Relaxed point defects in Mo2Mn3NiN6 (R3m)

Each is one defect in a periodic cell, named by the atoms that it adds and removes. Nearby atoms may have rearranged, and its site needn't be the most stable one. Unless it was free, the lattice is the bulk crystal's, which may come from another functional.

One N vacancy (Mn36Mo24N71Ni12, net moment 0.4 μB), relaxed in r2SCAN:
143
Lattice="0 10.0108 -0.0266 -8.7605 -15.0161 0.0399 -17.5211 -41.753 15.8466" pbc="T T T"
Mo -8.761 -9.966 0.03
Mo -5.836 -9.962 0.039
Mo -7.301 -7.46 0.03
Mo -4.382 -7.456 0.034
Mo -5.846 -4.955 0.019
Mo -2.925 -4.957 0.026
Mo -4.378 -2.451 0.021
Mo -1.459 -2.454 0.017
Mo -2.914 0.05 0.006
Mo 0 0.051 0.001
N -8.761 -11.638 1.33
N -10.218 -9.135 1.337
N -7.303 -9.135 1.337
N -8.761 -6.629 1.329
N -5.844 -6.629 1.333
N -7.303 -4.124 1.314
N -4.384 -4.128 1.327
N -5.841 -1.625 1.318
N -2.916 -1.623 1.319
N -4.376 0.877 1.314
N -1.458 0.882 1.301
N -2.919 3.38 1.305
Mn -11.681 -20.028 2.814
Mn -10.219 -17.524 2.807
Mn -11.68 -15.021 2.8
Mn -8.761 -15.019 2.795
Mn -10.22 -12.519 2.785
Mn -7.301 -12.519 2.785
Mn -8.761 -10.018 2.78
Mn -5.84 -10.018 2.787
Mn -7.302 -7.513 2.78
Mn -4.38 -7.516 2.781
Mn -5.841 -5.01 2.774
Mn -4.38 -2.51 2.768
N -10.221 -10.909 4.248
N -7.3 -10.909 4.248
N -8.761 -8.403 4.246
N -5.841 -8.403 4.244
N -7.3 -5.901 4.241
N -5.841 -3.399 4.235
N -13.142 -20.917 4.278
N -11.68 -18.414 4.27
N -13.14 -15.912 4.265
N -10.221 -15.912 4.268
N -11.68 -13.41 4.262
N -8.761 -13.41 4.259
Mo -8.761 -10.081 5.544
Mo -7.299 -7.578 5.544
Mo -14.602 -25.096 5.586
Mo -13.142 -22.593 5.582
Mo -14.599 -20.09 5.579
Mo -11.68 -20.09 5.573
Mo -13.14 -17.587 5.569
Mo -10.222 -17.589 5.571
Mo -11.682 -15.084 5.566
Mo -8.761 -15.085 5.564
Mo -10.221 -12.582 5.557
Mo -7.3 -12.582 5.557
N -16.06 -30.925 6.902
N -14.595 -28.419 6.9
N -16.064 -25.916 6.882
N -13.143 -25.921 6.885
N -14.6 -23.419 6.876
N -11.686 -23.413 6.887
N -13.139 -20.915 6.871
N -10.218 -20.911 6.868
N -11.682 -18.414 6.863
N -8.761 -18.417 6.873
N -10.222 -15.909 6.862
N -8.761 -13.408 6.852
Mn -10.221 -17.575 8.344
Mn -17.521 -35.087 8.376
Mn -16.06 -32.591 8.384
Mn -17.521 -30.095 8.383
Mn -14.607 -30.102 8.387
Mn -16.064 -27.603 8.38
Mn -13.152 -27.597 8.371
Mn -14.6 -25.097 8.364
Mn -11.675 -25.097 8.374
Mn -13.129 -22.592 8.358
Mn -10.218 -22.598 8.366
Mn -11.681 -20.091 8.351
N -17.521 -36.694 9.627
N -18.976 -34.221 9.648
N -16.066 -34.221 9.648
N -14.56 -31.741 9.614
N -13.151 -29.217 9.639
N -14.609 -26.717 9.637
N -11.722 -26.736 9.6
N -13.13 -24.212 9.626
N -11.673 -21.712 9.623
N -18.965 -39.238 9.694
N -17.521 -31.705 9.676
N -16.077 -29.227 9.667
Mn -18.976 -35.868 10.832
Mn -20.453 -33.366 10.824
Mn -17.521 -33.366 10.826
Mn -18.998 -30.883 10.826
Mn -16.044 -30.883 10.826
Mn -14.615 -28.377 10.83
Mn -17.521 -28.327 10.787
Mn -16.066 -25.857 10.806
Mn -13.147 -25.866 10.817
Mn -14.589 -23.356 10.797
Mn -13.135 -20.861 10.804
Mn -20.427 -38.388 10.856
N -16.081 -27.582 11.947
N -14.601 -25.047 11.931
N -21.908 -42.563 11.981
N -20.414 -40.061 11.978
N -21.895 -37.557 11.968
N -18.961 -37.592 11.973
N -20.441 -35.057 11.957
N -17.521 -35.05 11.956
N -18.964 -32.527 11.959
N -16.079 -32.527 11.959
N -14.628 -30.05 11.951
Ni -18.893 -39.261 13.147
Ni -17.521 -31.72 13.145
Ni -16.149 -29.25 13.12
Ni -21.925 -44.231 13.218
Ni -20.445 -41.728 13.206
Ni -21.877 -39.226 13.205
Ni -20.43 -36.741 13.192
Ni -17.521 -36.718 13.192
Ni -18.985 -34.21 13.185
Ni -16.057 -34.21 13.185
Ni -14.597 -31.717 13.18
Ni -14.612 -26.73 13.165
N -18.965 -40.868 14.547
N -17.521 -38.388 14.539
N -17.521 -33.367 14.543
N -16.077 -30.857 14.52
N -24.819 -50.89 14.593
N -23.365 -48.384 14.588
N -21.906 -45.88 14.583
N -23.344 -43.372 14.585
N -20.437 -43.379 14.575
N -21.897 -40.874 14.569
N -20.459 -38.366 14.572
N -18.983 -35.874 14.553
Mo -18.984 -39.199 15.833
Mo -24.819 -54.215 15.873
